Relaxed structures: Fm-3m Na2S(111) on F-43m GaAs(100)

5 cells of Na2S(111) on 6 of GaAs(100), with [1-21] along [01-1]; the film is strained by +4.7% and +0.7% in the plane and −1.5% along its normal. The learned potential PET-MAD placed the film on the substrate, for up to three pairs of terminations. DFT then relaxed up to 6 Å on each side of the interface, with the rest of the substrate held and the rest of the film rigid, and the same atoms of each slab alone.

The interface (48 As, 48 Ga, 50 Na and 25 S atoms), relaxed in r2SCAN+rVV10:
171
Lattice="0 7.9899 0 -11.9848 -3.9949 0 0 0 53.76" pbc="T T F"
Ga -7.989 -0.001 7.388
Ga -3.994 3.994 7.388
Ga 0.001 7.989 7.388
As -7.993 -2.287 7.482
As -3.998 1.708 7.482
As -7.996 2.286 7.482
As -0.006 2.286 7.482
As -0.003 5.703 7.482
As -4.001 6.281 7.482
Ga -9.991 -2 8.99
Ga -5.997 -1.999 8.989
Ga -9.992 1.996 8.989
Ga -5.996 1.995 8.99
Ga -2.002 1.996 8.989
Ga -2.001 5.99 8.99
As -9.986 -0.004 10.436
As -5.995 -0.003 10.437
As -1.996 -0.004 10.436
As -9.99 3.992 10.437
As -5.991 3.991 10.436
As -2 3.992 10.437
Ga -7.99 0 11.845
Ga -3.995 0 11.845
Ga 0 0 11.845
Ga -7.99 3.995 11.845
Ga -3.995 3.995 11.845
Ga 0 3.995 11.845
As -7.99 -1.998 13.257
As -7.99 1.998 13.257
As -3.995 1.998 13.257
As 0 1.998 13.257
As -3.995 5.992 13.257
As 0 5.992 13.257
Ga -9.987 -1.998 14.67
Ga -5.992 -1.997 14.67
Ga -9.987 1.997 14.67
Ga -5.992 1.998 14.67
Ga -1.997 1.998 14.67
Ga -1.997 5.992 14.67
As -9.987 0 16.082
As -5.992 0 16.082
As -1.997 0 16.082
As -9.987 3.995 16.082
As -5.992 3.995 16.082
As -1.997 3.995 16.082
Ga -7.99 0 17.494
Ga -3.995 0 17.494
Ga 0 0 17.494
Ga -7.99 3.995 17.494
Ga -3.995 3.995 17.494
Ga 0 3.995 17.494
As -7.99 -1.998 18.907
As -7.99 1.998 18.907
As -3.995 1.998 18.907
As 0 1.998 18.907
As -3.995 5.992 18.907
As 0 5.992 18.907
Ga -9.987 -1.998 20.319
Ga -5.992 -1.997 20.319
Ga -9.987 1.997 20.319
Ga -5.992 1.998 20.319
Ga -1.997 1.998 20.319
Ga -1.997 5.992 20.319
As -9.987 0 21.732
As -5.992 0 21.732
As -1.997 0 21.732
As -9.987 3.995 21.732
As -5.992 3.995 21.732
As -1.997 3.995 21.732
Ga -11.977 -0.001 23.121
Ga -7.985 -0.006 23.145
Ga -7.998 3.994 23.121
Ga -3.995 3.982 23.142
Ga -0.005 7.984 23.145
Ga -3.995 0.027 23.194
As -11.978 -1.984 24.529
As -8.019 -2.019 24.529
As -11.958 1.975 24.529
As -7.999 2.012 24.529
As -3.996 5.96 24.567
As -3.997 2.053 24.654
Ga -6.042 5.884 25.944
Ga -1.951 5.881 25.942
Ga -10.006 -2.01 25.97
Ga -9.971 1.986 25.97
Ga -6.081 2.139 26.025
Ga -1.913 2.137 26.024
As -6.275 -0.041 27.339
As -1.72 -0.044 27.337
Ga -3.998 -0.056 27.424
As -9.735 -0.024 27.426
As -10.244 3.971 27.427
As -5.946 4.063 27.629
As -2.048 4.06 27.628
Ga -11.784 0.562 28.487
Ga -8.195 4.557 28.487
Na -7.978 1.644 29.009
Na -0.029 1.644 29.003
Na -3.999 2.823 29.79
Na -6.08 -1.321 30.022
Na -1.918 6.668 30.021
S -8.528 -2.71 30.599
S -11.453 1.285 30.598
S -6.329 1.247 31.032
S -1.671 1.247 31.032
S -3.999 5.314 31.088
Na -8.818 0.009 31.601
Na -11.164 4.006 31.598
Na -6.294 3.874 31.759
Na -1.704 3.873 31.759
Na -4 0.035 31.914
Na -8.738 -2.758 33.629
Na -11.247 1.238 33.629
Na -6.424 1.245 33.72
Na -1.576 1.245 33.72
Na -4 5.271 33.755
S -8.856 -0.091 34.462
S -11.129 3.904 34.462
S -6.428 3.931 34.581
S -1.572 3.93 34.581
S -4 -0.057 34.652
Na -11.191 -1.397 35.456
Na -6.397 -1.397 35.456
Na -8.794 2.598 35.456
Na -4 2.598 35.456
Na -1.603 6.593 35.456
Na -8.794 -0.083 37.338
Na -4 -0.083 37.338
Na -11.191 3.912 37.338
Na -6.397 3.912 37.338
Na -1.603 3.912 37.338
S -11.192 -1.405 38.239
S -6.398 -1.405 38.239
S -8.795 2.59 38.239
S -4.001 2.59 38.239
S -1.604 6.585 38.239
Na -8.794 -2.729 39.14
Na -11.191 1.266 39.14
Na -6.397 1.266 39.14
Na -1.603 1.266 39.14
Na -4 5.261 39.14
Na -11.191 -1.414 41.022
Na -6.397 -1.414 41.022
Na -8.794 2.581 41.022
Na -4 2.581 41.022
Na -1.603 6.576 41.022
S -8.795 -2.737 41.923
S -11.192 1.258 41.923
S -6.398 1.258 41.923
S -1.604 1.258 41.923
S -4.001 5.253 41.923
Na -8.801 -0.069 42.821
Na -4.008 -0.069 42.821
Na -11.198 3.926 42.821
Na -6.404 3.926 42.821
Na -1.611 3.926 42.821
Na -8.785 -2.746 44.684
Na -11.182 1.249 44.684
Na -6.388 1.249 44.684
Na -1.594 1.249 44.684
Na -3.991 5.244 44.684
S -8.79 -0.082 45.632
S -3.996 -0.082 45.632
S -11.187 3.913 45.632
S -6.393 3.913 45.632
S -1.599 3.913 45.632
Na -11.189 -1.41 46.43
Na -6.395 -1.41 46.43
Na -8.792 2.585 46.43
Na -3.998 2.585 46.43
Na -1.601 6.58 46.43

The strained slab of Fm-3m Na2S(111) alone (50 Na and 25 S atoms), relaxed in r2SCAN+rVV10:
75
Lattice="0 7.9899 0 -11.9848 -3.9949 0 0 0 30.24" pbc="T T F"
Na -6.392 -1.389 6.945
Na -1.602 6.603 6.95
Na -11.19 -1.388 6.954
Na -8.793 2.61 6.956
Na -3.999 2.602 6.952
S -8.793 -2.717 7.743
S -11.189 1.278 7.741
S -6.394 1.277 7.736
S -1.602 1.277 7.741
S -3.998 5.272 7.737
Na -8.786 -0.055 8.677
Na -4.001 -0.054 8.675
Na -11.191 3.938 8.68
Na -6.395 3.942 8.674
Na -1.601 3.944 8.672
Na -8.795 -2.741 10.538
Na -11.193 1.254 10.54
Na -6.402 1.251 10.542
Na -1.61 1.252 10.539
Na -4.001 5.248 10.533
S -8.795 -0.069 11.437
S -4.002 -0.069 11.436
S -11.193 3.926 11.439
S -6.399 3.925 11.436
S -1.605 3.926 11.438
Na -11.195 -1.392 12.322
Na -6.402 -1.392 12.322
Na -8.799 2.603 12.322
Na -4.005 2.603 12.322
Na -1.608 6.598 12.322
Na -8.798 -0.077 14.203
Na -4.005 -0.077 14.203
Na -11.195 3.918 14.203
Na -6.402 3.918 14.203
Na -1.607 3.918 14.203
S -11.196 -1.4 15.104
S -6.402 -1.4 15.104
S -8.799 2.595 15.104
S -4.005 2.595 15.104
S -1.608 6.59 15.104
Na -8.799 -2.723 16.006
Na -11.195 1.272 16.006
Na -6.402 1.272 16.006
Na -1.608 1.272 16.006
Na -4.005 5.267 16.006
Na -11.195 -1.409 17.887
Na -6.402 -1.409 17.887
Na -8.798 2.586 17.887
Na -4.005 2.586 17.887
Na -1.607 6.581 17.887
S -8.799 -2.732 18.788
S -11.196 1.263 18.788
S -6.402 1.263 18.788
S -1.608 1.263 18.788
S -4.005 5.258 18.788
Na -8.806 -0.063 19.687
Na -4.012 -0.063 19.687
Na -11.203 3.932 19.687
Na -6.409 3.932 19.687
Na -1.615 3.932 19.687
Na -8.789 -2.74 21.549
Na -11.186 1.255 21.549
Na -6.392 1.255 21.549
Na -1.599 1.255 21.549
Na -3.995 5.25 21.549
S -8.794 -0.076 22.497
S -4 -0.076 22.497
S -11.191 3.918 22.497
S -6.397 3.918 22.497
S -1.603 3.918 22.497
Na -11.193 -1.405 23.295
Na -6.399 -1.405 23.295
Na -8.796 2.59 23.295
Na -4.002 2.59 23.295
Na -1.605 6.585 23.295

The interface (48 As, 48 Ga, 50 Na and 25 S atoms), relaxed in r2SCAN+rVV10:
171
Lattice="0 7.9899 0 -11.9848 -3.9949 0 0 0 56" pbc="T T F"
As -7.987 -2.018 7.049
As -11.982 1.977 7.049
As -3.993 1.977 7.049
Ga -9.488 -2.001 8.835
Ga -6.496 -2.001 8.841
Ga -10.491 1.994 8.841
Ga -5.493 1.994 8.835
Ga -2.501 1.994 8.841
Ga -1.498 5.989 8.835
As -9.986 -0.004 10.162
As -5.993 -0.001 10.161
As -1.997 -0.004 10.162
As -9.988 3.994 10.161
As -5.992 3.991 10.162
As -1.998 3.994 10.161
Ga -7.99 0.022 11.594
Ga -3.996 -0.021 11.593
Ga 0 0.022 11.594
Ga -7.991 3.974 11.593
Ga -3.995 4.017 11.594
Ga -0.001 3.974 11.593
As -7.99 -1.998 13.009
As -7.99 1.998 13.009
As -3.995 1.998 13.009
As 0 1.998 13.009
As -3.995 5.992 13.009
As 0 5.992 13.009
Ga -9.987 -1.998 14.421
Ga -5.992 -1.997 14.421
Ga -9.987 1.997 14.421
Ga -5.992 1.998 14.421
Ga -1.997 1.998 14.421
Ga -1.997 5.992 14.421
As -9.987 0 15.834
As -5.992 0 15.834
As -1.997 0 15.834
As -9.987 3.995 15.834
As -5.992 3.995 15.834
As -1.997 3.995 15.834
Ga -7.99 0 17.246
Ga -3.995 0 17.246
Ga 0 0 17.246
Ga -7.99 3.995 17.246
Ga -3.995 3.995 17.246
Ga 0 3.995 17.246
As -7.99 -1.998 18.659
As -7.99 1.998 18.659
As -3.995 1.998 18.659
As 0 1.998 18.659
As -3.995 5.992 18.659
As 0 5.992 18.659
Ga -9.987 -1.998 20.071
Ga -5.992 -1.997 20.071
Ga -9.987 1.997 20.071
Ga -5.992 1.998 20.071
Ga -1.997 1.998 20.071
Ga -1.997 5.992 20.071
As -9.987 0 21.484
As -5.992 0 21.484
As -1.997 0 21.484
As -9.987 3.995 21.484
As -5.992 3.995 21.484
As -1.997 3.995 21.484
Ga -7.99 0 22.896
Ga -3.995 0 22.896
Ga 0 0 22.896
Ga -7.99 3.995 22.896
Ga -3.995 3.995 22.896
Ga 0 3.995 22.896
As -7.984 -1.999 24.298
As -7.984 1.995 24.346
As -4 1.996 24.298
As -0.001 1.994 24.284
As -4.003 5.99 24.345
As 0 5.988 24.308
Ga -9.984 -2.014 25.683
Ga -2.002 1.98 25.686
Ga -6.032 -1.992 25.765
Ga -10.016 1.979 25.756
Ga -5.955 2.005 25.763
Ga -1.972 5.974 25.753
As -10.022 -0.062 27.145
As -1.988 0.015 27.136
As -1.963 3.936 27.144
As -9.998 4.014 27.136
As -6.004 0.009 27.23
As -5.985 4.003 27.233
Ga -3.953 -0.512 28.496
Ga -8.068 0.514 28.475
Ga -0.001 0.451 28.519
Ga 0 3.381 28.541
Ga -8.036 3.482 28.498
Ga -3.917 4.512 28.474
As -8.717 1.988 30.174
As -3.29 5.987 30.181
As -0.02 1.875 30.378
Na -9.612 -2.82 32.387
Na -2.407 1.173 32.391
Na -0.016 5.138 32.415
Na -7.124 1.138 32.558
Na -4.891 5.132 32.558
S -9.597 -0.166 33.333
S -2.418 3.827 33.333
S -0.015 7.811 33.293
S -4.786 -0.17 33.368
S -7.229 3.825 33.368
Na -9.605 2.5 34.238
Na -0.015 2.492 34.24
Na -2.41 6.494 34.238
Na -7.241 -1.506 34.285
Na -4.775 2.49 34.286
Na -9.614 -0.2 36.137
Na -2.401 3.795 36.138
Na -0.015 7.782 36.124
Na -4.802 -0.215 36.155
Na -7.214 3.781 36.155
S -9.61 2.465 37.045
S -0.015 2.46 37.04
S -2.406 6.459 37.045
S -7.208 -1.53 37.056
S -4.807 2.464 37.056
Na -9.603 -2.854 37.949
Na -7.206 1.141 37.949
Na -2.412 1.141 37.949
Na -4.809 5.136 37.949
Na -0.015 5.136 37.949
Na -7.206 -1.54 39.831
Na -9.603 2.455 39.831
Na -4.809 2.455 39.831
Na -0.015 2.455 39.831
Na -2.412 6.45 39.831
S -9.604 -2.863 40.732
S -7.207 1.132 40.732
S -2.413 1.132 40.732
S -4.81 5.127 40.732
S -0.016 5.127 40.732
Na -9.603 -0.191 41.633
Na -4.809 -0.191 41.633
Na -7.206 3.804 41.633
Na -2.412 3.804 41.633
Na -0.015 7.799 41.633
Na -9.603 -2.872 43.515
Na -7.206 1.123 43.515
Na -2.412 1.123 43.515
Na -4.809 5.118 43.515
Na -0.015 5.118 43.515
S -9.604 -0.199 44.416
S -4.81 -0.199 44.416
S -7.207 3.796 44.416
S -2.413 3.796 44.416
S -0.016 7.791 44.416
Na -7.214 -1.526 45.314
Na -9.61 2.469 45.314
Na -4.817 2.469 45.314
Na -0.023 2.469 45.314
Na -2.42 6.464 45.314
Na -9.594 -0.208 47.177
Na -4.8 -0.208 47.177
Na -7.197 3.787 47.177
Na -2.403 3.787 47.177
Na -0.006 7.782 47.177
S -7.202 -1.539 48.125
S -9.599 2.456 48.125
S -4.805 2.456 48.125
S -0.011 2.456 48.125
S -2.408 6.451 48.125
Na -9.601 -2.867 48.923
Na -7.204 1.128 48.923
Na -2.41 1.128 48.923
Na -4.807 5.123 48.923
Na -0.013 5.123 48.923
